Relaxed structures from a DFT study of these cases:
- Mo(CO)6 adsorbed on a full inhibitor layer of C6H6 (bound by C6H6 → C6H5* + ½ H2; 2.6 per nm²) on bare Mo(110)
- the reaction Mo(CO)6 → Mo(CO)5* + CO* at a full inhibitor layer of C6H6 (bound by C6H6 → C6H5* + ½ H2; 2.6 per nm²) on bare Mo(110)
- the reaction Mo(CO)6 → Mo(CO)6* (between the inhibitors) at a full inhibitor layer of C6H6 (bound by C6H6 → C6H5* + ½ H2; 2.6 per nm²) on bare Mo(110)
- Mo(CO)6 adsorbed on a full inhibitor layer of C6H6 (bound by C6H6 → C6H5* + ½ H2; 2.6 per nm²), less one molecule per cell, on bare Mo(110)
- the reaction Mo(CO)6 → Mo(CO)5* + CO* at a full inhibitor layer of C6H6 (bound by C6H6 → C6H5* + ½ H2; 2.6 per nm²), less one molecule per cell, on bare Mo(110)

They can include metastable forms and reference structures, such as a clean host or a free molecule. Learned potentials proposed many of the starting structures, and made any amorphous part.

A slab (C30H20Mo89O6), relaxed in r2SCAN+rVV10 with the first 44 atoms held:
145
Lattice="12.9631 0 0 -6.1003 11.8623 0 0 0 27.5" pbc="T T F"
Mo 6.482 0 6
Mo 9.15 0.539 6
Mo 11.819 1.078 6
Mo 1.525 1.618 6
Mo 4.194 2.157 6
Mo 6.863 2.696 6
Mo 9.532 3.235 6
Mo -0.762 3.774 6
Mo 1.906 4.314 6
Mo 4.575 4.853 6
Mo 7.244 5.392 6
Mo -3.05 5.931 6
Mo -0.381 6.47 6
Mo 2.288 7.01 6
Mo 4.957 7.549 6
Mo 7.625 8.088 6
Mo -2.669 8.627 6
Mo 0 9.166 6
Mo 2.669 9.706 6
Mo 5.338 10.245 6
Mo -4.957 10.784 6
Mo -2.288 11.323 6
Mo 0 0 8.223
Mo 2.669 0.539 8.223
Mo 5.338 1.078 8.223
Mo 8.007 1.618 8.223
Mo 10.676 2.157 8.223
Mo 0.381 2.696 8.223
Mo 3.05 3.235 8.223
Mo 5.719 3.774 8.223
Mo 8.388 4.314 8.223
Mo -1.906 4.853 8.223
Mo 0.763 5.392 8.223
Mo 3.431 5.931 8.223
Mo 6.1 6.47 8.223
Mo 8.769 7.01 8.223
Mo -1.525 7.549 8.223
Mo 1.144 8.088 8.223
Mo 3.813 8.627 8.223
Mo 6.482 9.166 8.223
Mo -3.813 9.706 8.223
Mo -1.144 10.245 8.223
Mo 1.525 10.784 8.223
Mo 4.194 11.323 8.223
Mo 11.816 1.101 10.436
Mo 6.844 2.703 10.434
Mo -0.753 3.805 10.396
Mo 2.292 7.028 10.443
Mo 7.569 8.091 10.449
Mo -2.692 8.621 10.437
Mo 2.674 9.73 10.407
Mo 6.478 0.033 10.486
Mo 9.135 0.527 10.492
Mo 1.509 1.601 10.465
Mo 4.158 2.148 10.477
Mo 9.546 3.25 10.48
Mo 1.926 4.315 10.476
Mo 4.6 4.845 10.469
Mo 7.263 5.392 10.453
Mo -3.052 5.975 10.464
Mo -0.366 6.449 10.452
Mo 4.938 7.536 10.47
Mo 0.012 9.174 10.476
Mo 5.343 10.255 10.479
Mo -4.938 10.778 10.461
Mo -2.277 11.305 10.456
Mo 10.708 2.159 12.556
Mo 0.357 2.713 12.584
Mo 3.096 3.217 12.645
Mo 5.713 3.77 12.572
Mo 8.442 4.254 12.587
Mo 0.775 5.387 12.621
Mo 8.782 7.053 12.646
Mo 1.139 8.064 12.575
Mo 3.827 8.613 12.606
Mo 6.488 9.175 12.637
Mo -3.802 9.688 12.578
Mo -1.155 10.268 12.598
Mo 4.184 11.365 12.628
Mo 5.423 1.016 12.652
Mo 8.025 1.737 12.745
Mo -1.851 4.805 12.735
Mo 3.398 5.881 12.678
Mo -1.476 7.589 12.66
Mo 6.824 11.815 12.679
Mo 2.708 0.544 12.751
Mo 6.186 6.442 12.769
Mo 1.634 10.638 12.75
C 0.036 11.468 14.166
C 0.747 1.519 14.293
C -2.914 6.599 14.278
C 4.273 7.385 14.289
C 6.712 0.961 14.559
C 9.992 5.18 14.65
C 2.164 1.606 14.683
C 5.68 5.045 14.68
C -0.527 5.277 14.672
C 5.675 7.477 14.721
C -3.948 11.033 14.679
C 2.703 11.505 14.651
C 0.004 0.376 14.822
C 8.154 0.965 14.803
C 4.201 4.982 14.8
C 3.517 6.237 14.816
C -0.522 6.757 14.814
C -1.797 7.39 14.82
C 0.594 10.297 14.811
C -5.424 10.978 14.81
H 9.034 4.695 14.9
H 3.778 11.476 14.904
C 2.846 0.398 14.993
H 2.564 2.565 15.024
H 6.221 4.133 14.953
C -1.745 4.525 14.956
H 0.388 4.758 14.979
C 6.367 6.274 15.016
H -3.415 10.116 14.959
C 1.983 10.313 15.033
H 6.078 8.437 15.052
H 0.004 9.435 15.11
H 6.138 1.599 15.237
H 12.003 0.504 15.301
H 2.578 6.367 15.34
H 3.84 0.378 15.422
H -1.694 3.538 15.404
H 3.787 4.142 15.354
H 0.31 7.211 15.351
H -1.971 8.319 15.352
H 2.509 9.452 15.433
H 7.12 10.137 15.353
H 7.357 6.266 15.455
H 8.531 1.632 15.576
O 8.513 8.433 16.696
O 7.9 3.762 17.013
C 8.705 7.58 17.431
C 8.319 4.625 17.637
O -0.921 5.712 17.872
C -2.007 5.852 18.191
Mo 9.02 6.126 18.846
C 7.1 6.414 19.512
O 6.029 6.576 19.87
C -3.285 7.587 20.132
C 9.326 4.731 20.322
O -2.923 8.391 20.856
O 9.492 3.963 21.149

A slab (C30H20Mo89O6), relaxed in r2SCAN+rVV10 with the first 44 atoms held:
145
Lattice="12.9631 0 0 -6.1003 11.8623 0 0 0 27.5" pbc="T T F"
Mo 6.482 0 6
Mo 9.15 0.539 6
Mo 11.819 1.078 6
Mo 1.525 1.618 6
Mo 4.194 2.157 6
Mo 6.863 2.696 6
Mo 9.532 3.235 6
Mo -0.762 3.774 6
Mo 1.906 4.314 6
Mo 4.575 4.853 6
Mo 7.244 5.392 6
Mo -3.05 5.931 6
Mo -0.381 6.47 6
Mo 2.288 7.01 6
Mo 4.957 7.549 6
Mo 7.625 8.088 6
Mo -2.669 8.627 6
Mo 0 9.166 6
Mo 2.669 9.706 6
Mo 5.338 10.245 6
Mo -4.957 10.784 6
Mo -2.288 11.323 6
Mo 0 0 8.223
Mo 2.669 0.539 8.223
Mo 5.338 1.078 8.223
Mo 8.007 1.618 8.223
Mo 10.676 2.157 8.223
Mo 0.381 2.696 8.223
Mo 3.05 3.235 8.223
Mo 5.719 3.774 8.223
Mo 8.388 4.314 8.223
Mo -1.906 4.853 8.223
Mo 0.763 5.392 8.223
Mo 3.431 5.931 8.223
Mo 6.1 6.47 8.223
Mo 8.769 7.01 8.223
Mo -1.525 7.549 8.223
Mo 1.144 8.088 8.223
Mo 3.813 8.627 8.223
Mo 6.482 9.166 8.223
Mo -3.813 9.706 8.223
Mo -1.144 10.245 8.223
Mo 1.525 10.784 8.223
Mo 4.194 11.323 8.223
Mo 11.816 1.101 10.436
Mo 6.844 2.703 10.434
Mo -0.753 3.805 10.396
Mo 2.292 7.028 10.443
Mo 7.569 8.091 10.45
Mo -2.693 8.621 10.437
Mo 2.674 9.73 10.407
Mo 6.477 0.033 10.486
Mo 9.135 0.527 10.492
Mo 1.508 1.601 10.465
Mo 4.158 2.148 10.476
Mo 9.546 3.25 10.48
Mo 1.926 4.315 10.476
Mo 4.599 4.845 10.469
Mo 7.263 5.392 10.454
Mo -3.052 5.975 10.464
Mo -0.366 6.449 10.452
Mo 4.938 7.536 10.47
Mo 0.012 9.174 10.476
Mo 5.344 10.255 10.479
Mo -4.939 10.778 10.462
Mo -2.277 11.305 10.455
Mo 10.707 2.16 12.557
Mo 0.356 2.715 12.583
Mo 3.096 3.217 12.646
Mo 5.713 3.77 12.572
Mo 8.441 4.254 12.586
Mo 0.775 5.389 12.621
Mo 8.782 7.052 12.647
Mo 1.139 8.063 12.576
Mo 3.826 8.613 12.606
Mo 6.488 9.174 12.636
Mo -3.802 9.688 12.579
Mo -1.156 10.268 12.598
Mo 4.185 11.365 12.628
Mo 2.708 0.544 12.747
Mo 5.423 1.016 12.652
Mo 8.025 1.737 12.744
Mo -1.853 4.805 12.735
Mo 3.398 5.881 12.68
Mo -1.476 7.59 12.66
Mo 6.824 11.815 12.683
Mo 6.185 6.441 12.768
Mo 1.633 10.638 12.75
C 0.036 11.467 14.166
C 0.743 1.529 14.297
C -2.912 6.6 14.278
C 4.275 7.387 14.29
C 6.713 0.96 14.559
C 2.163 1.613 14.677
C 5.68 5.047 14.68
C 9.996 5.181 14.653
C -0.523 5.278 14.669
C 5.677 7.478 14.72
C -3.954 11.04 14.681
C 2.703 11.504 14.651
C 0.001 0.387 14.828
C 8.154 0.964 14.803
C 4.201 4.986 14.804
C 3.519 6.241 14.818
C -0.517 6.758 14.807
C -1.793 7.391 14.817
C 0.594 10.297 14.81
C -5.429 10.99 14.819
H 9.038 4.697 14.905
H 3.778 11.475 14.904
C 2.844 0.404 14.989
H 2.566 2.573 15.015
H 6.221 4.133 14.953
C -1.741 4.527 14.957
H 0.392 4.758 14.976
C 6.369 6.275 15.014
H 6.083 8.438 15.047
H -3.422 10.123 14.959
C 1.982 10.312 15.033
H 0.003 9.435 15.109
H 6.138 1.599 15.236
H 11.997 0.515 15.299
H 2.578 6.371 15.341
H 0.315 7.212 15.345
H 3.839 0.384 15.415
H -1.688 3.54 15.404
H 3.787 4.146 15.359
H -1.967 8.318 15.354
H 2.508 9.451 15.433
H 7.115 10.148 15.359
H 7.359 6.265 15.451
H 8.531 1.631 15.575
O 8.5 8.434 16.675
O 7.9 3.769 17.023
C 8.701 7.587 17.416
C 8.323 4.635 17.639
O -0.916 5.723 17.858
C -2.003 5.865 18.175
Mo 9.028 6.143 18.838
C 7.112 6.437 19.512
O 6.045 6.605 19.881
C -3.264 7.613 20.107
C 9.346 4.758 20.321
O -2.899 8.422 20.824
O 9.52 3.996 21.152

A slab (C30H20Mo89O6), relaxed in r2SCAN+rVV10 with the first 44 atoms held:
145
Lattice="12.9631 0 0 -6.1003 11.8623 0 0 0 27.5" pbc="T T F"
Mo 6.482 0 6
Mo 9.15 0.539 6
Mo 11.819 1.078 6
Mo 1.525 1.618 6
Mo 4.194 2.157 6
Mo 6.863 2.696 6
Mo 9.532 3.235 6
Mo -0.762 3.774 6
Mo 1.906 4.314 6
Mo 4.575 4.853 6
Mo 7.244 5.392 6
Mo -3.05 5.931 6
Mo -0.381 6.47 6
Mo 2.288 7.01 6
Mo 4.957 7.549 6
Mo 7.625 8.088 6
Mo -2.669 8.627 6
Mo 0 9.166 6
Mo 2.669 9.706 6
Mo 5.338 10.245 6
Mo -4.957 10.784 6
Mo -2.288 11.323 6
Mo 0 0 8.223
Mo 2.669 0.539 8.223
Mo 5.338 1.078 8.223
Mo 8.007 1.618 8.223
Mo 10.676 2.157 8.223
Mo 0.381 2.696 8.223
Mo 3.05 3.235 8.223
Mo 5.719 3.774 8.223
Mo 8.388 4.314 8.223
Mo -1.906 4.853 8.223
Mo 0.763 5.392 8.223
Mo 3.431 5.931 8.223
Mo 6.1 6.47 8.223
Mo 8.769 7.01 8.223
Mo -1.525 7.549 8.223
Mo 1.144 8.088 8.223
Mo 3.813 8.627 8.223
Mo 6.482 9.166 8.223
Mo -3.813 9.706 8.223
Mo -1.144 10.245 8.223
Mo 1.525 10.784 8.223
Mo 4.194 11.323 8.223
Mo 11.856 1.049 10.446
Mo 4.187 2.148 10.436
Mo 6.842 2.708 10.445
Mo 9.523 3.258 10.441
Mo 7.205 5.403 10.376
Mo -3.045 5.937 10.443
Mo 2.289 7.029 10.435
Mo 4.928 7.558 10.439
Mo -2.68 8.619 10.444
Mo 2.667 9.762 10.405
Mo -4.932 10.779 10.448
Mo -2.264 11.295 10.437
Mo 6.493 0.044 10.504
Mo 9.144 0.545 10.529
Mo 1.544 1.591 10.454
Mo -0.753 3.762 10.51
Mo 1.918 4.308 10.478
Mo 4.571 4.851 10.469
Mo -0.401 6.445 10.464
Mo 7.602 8.089 10.479
Mo 0.021 9.172 10.453
Mo 5.352 10.26 10.484
Mo 8.369 4.376 12.5
Mo 2.672 0.542 12.577
Mo 10.669 2.101 12.641
Mo 5.656 3.787 12.551
Mo 0.852 5.47 12.628
Mo 8.734 6.983 12.574
Mo -1.462 7.566 12.586
Mo 1.139 8.087 12.569
Mo 3.827 8.632 12.569
Mo 6.541 9.171 12.56
Mo -3.732 9.646 12.634
Mo -1.173 10.284 12.601
Mo 0.102 0.057 12.739
Mo 5.43 1.036 12.651
Mo 0.306 2.812 12.698
Mo 3.064 3.203 12.667
Mo 3.445 5.924 12.674
Mo 6.161 6.425 12.736
Mo 1.635 10.666 12.743
Mo 4.196 11.266 12.731
Mo 7.957 1.769 12.899
Mo -1.948 4.893 13.044
C 9.705 3.454 14.013
C 11.538 0.99 14.12
C -0.066 11.426 14.146
C -0.218 4.433 14.24
C -3.152 7.8 14.245
H 2.063 2.833 14.278
C 4.355 7.472 14.254
O 8.4 3.42 14.373
O 5.568 11.574 14.415
C 1.477 0.692 14.453
C 2.49 1.746 14.53
C 6.637 0.855 14.638
H -2.601 5.732 14.646
C -2.169 6.796 14.648
C 5.676 5.112 14.682
O 0.685 5.215 14.728
C 5.767 7.54 14.659
C 0.412 10.185 14.71
C 3.571 6.374 14.827
C 2.576 11.293 14.787
C 8.057 0.755 14.892
C 4.202 5.118 14.88
H 6.216 8.505 14.938
H -0.232 9.34 14.945
H 6.202 4.189 14.953
C 6.422 6.324 14.979
H -4.105 9.653 14.965
C 1.783 10.112 15.006
C -3.263 8.959 15.086
H 3.591 11.215 15.166
H 6.065 1.472 15.332
Mo 11.476 2.88 15.269
H 2.587 6.527 15.255
H 3.73 4.314 15.433
H 7.409 6.282 15.427
H 2.234 9.211 15.411
H 8.497 1.452 15.6
C -4.845 11.817 15.649
C 3.349 1.787 15.682
H 4.164 2.499 15.706
H -5.661 11.105 15.679
C -1.363 7.022 15.808
H -0.688 6.241 16.135
C -2.45 9.145 16.187
C 0.103 3.085 16.459
C 10.406 4.02 16.511
C -1.492 8.178 16.54
C 10.981 1.434 16.551
C 2.016 0.124 16.781
C 3.125 0.99 16.768
H -2.576 10.029 16.798
O 0.996 3.323 17.144
O 9.684 4.602 17.192
O 10.773 0.596 17.315
H -0.882 8.325 17.423
H 3.777 1.059 17.632
H -4.325 11.422 17.675

A slab (C30H20Mo89O6), relaxed in r2SCAN+rVV10 with the first 44 atoms held:
145
Lattice="12.9631 0 0 -6.1003 11.8623 0 0 0 27.5" pbc="T T F"
Mo 6.482 0 6
Mo 9.15 0.539 6
Mo 11.819 1.078 6
Mo 1.525 1.618 6
Mo 4.194 2.157 6
Mo 6.863 2.696 6
Mo 9.532 3.235 6
Mo -0.762 3.774 6
Mo 1.906 4.314 6
Mo 4.575 4.853 6
Mo 7.244 5.392 6
Mo -3.05 5.931 6
Mo -0.381 6.47 6
Mo 2.288 7.01 6
Mo 4.957 7.549 6
Mo 7.625 8.088 6
Mo -2.669 8.627 6
Mo 0 9.166 6
Mo 2.669 9.706 6
Mo 5.338 10.245 6
Mo -4.957 10.784 6
Mo -2.288 11.323 6
Mo 0 0 8.223
Mo 2.669 0.539 8.223
Mo 5.338 1.078 8.223
Mo 8.007 1.618 8.223
Mo 10.676 2.157 8.223
Mo 0.381 2.696 8.223
Mo 3.05 3.235 8.223
Mo 5.719 3.774 8.223
Mo 8.388 4.314 8.223
Mo -1.906 4.853 8.223
Mo 0.763 5.392 8.223
Mo 3.431 5.931 8.223
Mo 6.1 6.47 8.223
Mo 8.769 7.01 8.223
Mo -1.525 7.549 8.223
Mo 1.144 8.088 8.223
Mo 3.813 8.627 8.223
Mo 6.482 9.166 8.223
Mo -3.813 9.706 8.223
Mo -1.144 10.245 8.223
Mo 1.525 10.784 8.223
Mo 4.194 11.323 8.223
Mo 4.187 2.157 10.436
Mo 6.849 2.705 10.449
Mo 9.524 3.231 10.418
Mo 7.225 5.403 10.41
Mo -0.366 6.47 10.441
Mo 2.282 7.024 10.447
Mo 4.93 7.549 10.444
Mo -2.682 8.61 10.443
Mo 2.663 9.748 10.399
Mo -2.266 11.299 10.432
Mo 6.482 0.034 10.491
Mo 9.156 0.554 10.531
Mo 11.849 1.042 10.469
Mo 1.537 1.59 10.458
Mo -0.773 3.77 10.492
Mo 1.922 4.316 10.456
Mo 4.585 4.85 10.474
Mo -3.047 5.935 10.454
Mo 7.591 8.084 10.481
Mo 0.016 9.173 10.466
Mo 5.353 10.257 10.495
Mo -4.932 10.779 10.459
Mo 8.385 4.338 12.54
Mo 2.654 0.563 12.586
Mo 5.411 1.023 12.618
Mo 0.373 2.851 12.622
Mo 5.692 3.786 12.585
Mo -1.937 4.905 12.574
Mo 8.785 7.015 12.622
Mo -1.506 7.55 12.609
Mo 1.137 8.085 12.568
Mo 3.812 8.583 12.582
Mo 6.526 9.177 12.568
Mo -3.773 9.694 12.593
Mo -1.196 10.273 12.599
Mo 7.994 1.683 12.742
Mo 3.115 3.197 12.665
Mo 0.83 5.433 12.686
Mo 3.42 5.898 12.674
Mo 6.181 6.43 12.738
Mo 4.182 11.23 12.713
Mo 0.086 0.11 12.811
Mo 1.644 10.646 12.764
Mo 10.688 2.142 12.857
C 9.547 3.303 14.017
C -0.063 11.435 14.12
C 11.473 0.746 14.15
C 4.378 7.409 14.248
H 2.329 2.788 14.398
C 0.295 4.036 14.403
C -3.064 7.582 14.387
O 5.521 11.302 14.393
C 1.472 0.754 14.543
C 6.616 0.9 14.572
C 2.606 1.689 14.613
C 5.784 5.093 14.684
H -2.22 5.574 14.679
C 5.782 7.529 14.664
C 0.442 10.235 14.747
O 8.855 3.937 14.831
O 0.694 5.15 14.812
C 3.632 6.28 14.828
C 2.572 11.416 14.814
C 8.015 0.859 14.867
C 4.314 5.049 14.891
C -2.099 6.649 14.887
H 6.197 8.509 14.942
H -3.92 9.553 14.868
H 6.347 4.202 14.979
C 6.488 6.339 14.973
H -0.175 9.375 14.998
C -3.118 8.828 15.092
C 1.808 10.223 15.06
H 6.021 1.553 15.21
H 3.579 11.377 15.209
H 2.672 6.417 15.312
H 7.47 6.328 15.43
H 8.428 1.612 15.534
Mo -0.546 2.298 15.456
H 3.885 4.237 15.468
H 2.286 9.351 15.494
C 3.489 1.625 15.737
H -5.625 11.072 15.689
C -4.796 11.771 15.686
H 4.306 2.335 15.795
C -1.293 6.934 16.015
C -2.325 9.099 16.191
C -1.743 3.516 16.382
H -0.626 6.175 16.395
C -1.407 8.146 16.655
H -2.41 10.053 16.689
C 3.267 0.776 16.787
C 0.758 2.941 16.804
C -3.962 11.803 16.783
C 11.731 1.052 16.872
O 10.572 4.2 17.056
H -0.806 8.358 17.532
H 3.937 0.788 17.64
O 1.453 3.384 17.609
H -4.189 11.184 17.644
O 11.319 0.408 17.733

A slab (C24H15Mo89O6), relaxed in r2SCAN+rVV10 with the first 44 atoms held:
134
Lattice="12.9631 0 0 -6.1003 11.8623 0 0 0 27.5" pbc="T T F"
Mo 6.482 0 6
Mo 9.15 0.539 6
Mo 11.819 1.078 6
Mo 1.525 1.618 6
Mo 4.194 2.157 6
Mo 6.863 2.696 6
Mo 9.532 3.235 6
Mo -0.762 3.774 6
Mo 1.906 4.314 6
Mo 4.575 4.853 6
Mo 7.244 5.392 6
Mo -3.05 5.931 6
Mo -0.381 6.47 6
Mo 2.288 7.01 6
Mo 4.957 7.549 6
Mo 7.625 8.088 6
Mo -2.669 8.627 6
Mo 0 9.166 6
Mo 2.669 9.706 6
Mo 5.338 10.245 6
Mo -4.957 10.784 6
Mo -2.288 11.323 6
Mo 0 0 8.223
Mo 2.669 0.539 8.223
Mo 5.338 1.078 8.223
Mo 8.007 1.618 8.223
Mo 10.676 2.157 8.223
Mo 0.381 2.696 8.223
Mo 3.05 3.235 8.223
Mo 5.719 3.774 8.223
Mo 8.388 4.314 8.223
Mo -1.906 4.853 8.223
Mo 0.763 5.392 8.223
Mo 3.431 5.931 8.223
Mo 6.1 6.47 8.223
Mo 8.769 7.01 8.223
Mo -1.525 7.549 8.223
Mo 1.144 8.088 8.223
Mo 3.813 8.627 8.223
Mo 6.482 9.166 8.223
Mo -3.813 9.706 8.223
Mo -1.144 10.245 8.223
Mo 1.525 10.784 8.223
Mo 4.194 11.323 8.223
Mo 11.801 1.117 10.407
Mo -0.771 3.78 10.428
Mo 1.923 4.341 10.441
Mo -0.36 6.436 10.436
Mo -2.669 8.596 10.392
Mo 2.678 9.74 10.403
Mo -4.951 10.769 10.436
Mo -2.269 11.289 10.437
Mo 6.485 0.025 10.494
Mo 9.142 0.55 10.5
Mo 1.529 1.607 10.466
Mo 4.168 2.152 10.477
Mo 6.824 2.709 10.465
Mo 9.514 3.258 10.476
Mo 4.584 4.842 10.529
Mo 7.236 5.38 10.458
Mo -3.053 5.944 10.457
Mo 2.308 7.033 10.451
Mo 4.953 7.553 10.471
Mo 7.58 8.09 10.471
Mo 0.028 9.165 10.469
Mo 5.359 10.265 10.468
Mo 12.889 0.033 12.634
Mo 0.378 2.728 12.582
Mo 5.696 3.759 12.649
Mo 8.39 4.259 12.594
Mo 0.783 5.394 12.583
Mo 8.776 6.972 12.602
Mo -1.48 7.578 12.623
Mo 1.134 8.079 12.576
Mo 3.859 8.671 12.574
Mo -3.745 9.654 12.567
Mo -1.175 10.226 12.603
Mo 4.176 11.318 12.619
Mo 2.693 0.416 12.674
Mo 5.46 0.937 12.68
Mo 8.03 1.712 12.716
Mo 10.712 2.161 12.696
Mo 2.944 3.236 12.655
Mo -1.874 4.817 12.746
Mo 3.403 5.941 12.708
Mo 6.556 9.143 12.713
Mo 6.165 6.432 12.802
Mo 1.629 10.636 12.771
C -4.879 10.973 13.939
C 3.533 1.667 13.981
C -0.645 1.672 14.19
C 0.077 11.436 14.188
O 4.422 2.595 14.271
C -2.924 6.691 14.264
C 4.274 7.537 14.285
O -4.887 9.703 14.372
C 6.789 0.916 14.57
C -0.496 5.476 14.641
O 11.134 1.758 14.717
C 10.044 5.291 14.718
C -0.535 6.954 14.746
C 5.69 7.633 14.673
C 2.756 11.437 14.667
C 8.219 0.899 14.781
C 5.627 5.212 14.825
C -1.835 7.543 14.772
C 0.615 10.272 14.847
H 0.452 5.005 14.927
C 3.513 6.462 14.913
H 3.823 11.4 14.94
Mo 1.326 1.148 14.997
C -1.665 4.706 15
C 4.168 5.243 15.039
C 6.366 6.438 15.042
H 6.095 8.602 14.99
H 6.132 4.302 15.149
H 9.12 4.81 15.061
C 2.005 10.266 15.055
H 6.22 1.576 15.225
H 0.004 9.437 15.172
H 2.524 6.62 15.327
H 0.299 7.431 15.259
H -2.052 8.482 15.27
H 8.652 1.61 15.482
H -1.569 3.728 15.452
H 3.703 4.4 15.529
H 7.348 6.446 15.497
H 2.516 9.402 15.466
C 2.723 0.14 16.071
C 1.51 2.827 16.061
C 0.036 0.419 16.323
O 1.589 3.778 16.714
O -2.629 11.366 16.661
O 6.134 11.853 17.063

A slab (C24H15Mo89O6), relaxed in r2SCAN+rVV10 with the first 44 atoms held:
134
Lattice="12.9631 0 0 -6.1003 11.8623 0 0 0 27.5" pbc="T T F"
Mo 6.482 0 6
Mo 9.15 0.539 6
Mo 11.819 1.078 6
Mo 1.525 1.618 6
Mo 4.194 2.157 6
Mo 6.863 2.696 6
Mo 9.532 3.235 6
Mo -0.762 3.774 6
Mo 1.906 4.314 6
Mo 4.575 4.853 6
Mo 7.244 5.392 6
Mo -3.05 5.931 6
Mo -0.381 6.47 6
Mo 2.288 7.01 6
Mo 4.957 7.549 6
Mo 7.625 8.088 6
Mo -2.669 8.627 6
Mo 0 9.166 6
Mo 2.669 9.706 6
Mo 5.338 10.245 6
Mo -4.957 10.784 6
Mo -2.288 11.323 6
Mo 0 0 8.223
Mo 2.669 0.539 8.223
Mo 5.338 1.078 8.223
Mo 8.007 1.618 8.223
Mo 10.676 2.157 8.223
Mo 0.381 2.696 8.223
Mo 3.05 3.235 8.223
Mo 5.719 3.774 8.223
Mo 8.388 4.314 8.223
Mo -1.906 4.853 8.223
Mo 0.763 5.392 8.223
Mo 3.431 5.931 8.223
Mo 6.1 6.47 8.223
Mo 8.769 7.01 8.223
Mo -1.525 7.549 8.223
Mo 1.144 8.088 8.223
Mo 3.813 8.627 8.223
Mo 6.482 9.166 8.223
Mo -3.813 9.706 8.223
Mo -1.144 10.245 8.223
Mo 1.525 10.784 8.223
Mo 4.194 11.323 8.223
Mo 4.177 2.157 10.442
Mo 6.856 2.695 10.432
Mo -0.747 3.786 10.423
Mo 4.604 4.85 10.438
Mo 2.277 7.029 10.434
Mo -2.681 8.615 10.423
Mo 2.674 9.728 10.408
Mo 6.482 0.031 10.49
Mo 9.146 0.53 10.493
Mo 11.834 1.09 10.472
Mo 1.503 1.592 10.453
Mo 9.551 3.245 10.49
Mo 1.917 4.312 10.462
Mo 7.246 5.382 10.457
Mo -3.064 5.963 10.466
Mo -0.376 6.439 10.457
Mo 4.933 7.527 10.454
Mo 7.575 8.098 10.45
Mo 0.01 9.179 10.482
Mo 5.335 10.273 10.466
Mo -4.941 10.78 10.482
Mo -2.27 11.307 10.457
Mo 10.715 2.143 12.577
Mo 0.393 2.73 12.588
Mo 3.077 3.257 12.593
Mo 5.731 3.763 12.561
Mo 8.431 4.26 12.606
Mo 0.748 5.422 12.622
Mo 3.362 5.877 12.631
Mo 8.702 7.012 12.64
Mo 1.095 8.078 12.57
Mo 3.818 8.601 12.598
Mo 6.377 9.029 12.626
Mo -3.722 9.756 12.625
Mo 4.215 11.346 12.627
Mo 2.731 0.672 12.701
Mo 5.434 1.022 12.656
Mo 8.048 1.718 12.742
Mo -1.869 4.818 12.737
Mo -1.497 7.578 12.651
Mo -1.209 10.284 12.657
Mo 1.643 10.661 12.727
Mo 6.078 6.343 12.806
Mo 6.888 11.761 12.861
O 7.901 8.782 14.091
C 7.704 10.135 14.052
C -2.934 6.527 14.212
C 0.075 11.485 14.151
C 0.488 1.279 14.336
C 4.145 7.332 14.275
C 3.403 1.468 14.414
C 6.751 0.963 14.571
C 9.975 5.127 14.636
C 2.731 11.493 14.63
O 0.342 2.467 14.725
C 5.47 4.961 14.693
C -0.557 5.297 14.684
C 8.189 0.953 14.805
C 3.983 4.937 14.763
C 3.332 6.204 14.768
C -1.886 7.372 14.81
C 5.511 7.379 14.813
C 0.612 10.299 14.783
H 9.019 4.644 14.908
C -0.606 6.771 14.862
H 3.81 11.463 14.883
H 5.968 4.028 14.983
C -1.755 4.507 14.957
H 0.365 4.799 14.999
C 2.001 10.302 15.001
C 6.167 6.168 15.091
H 0.002 9.462 15.109
H 6.168 1.589 15.247
H 5.907 8.318 15.185
H 3.517 4.09 15.257
H 2.391 6.362 15.282
H -2.128 8.29 15.332
Mo -4.454 11.531 15.333
O 3.878 1.967 15.386
H -1.674 3.529 15.417
H 0.2 7.247 15.417
H 2.521 9.44 15.405
H 8.583 1.61 15.577
H 7.127 6.137 15.591
C -2.726 10.912 16.116
C -5.236 10.223 16.589
O -1.763 10.563 16.648
C 1.24 0.898 16.881
O 7.28 9.418 17.285
O 0.916 1.574 17.749
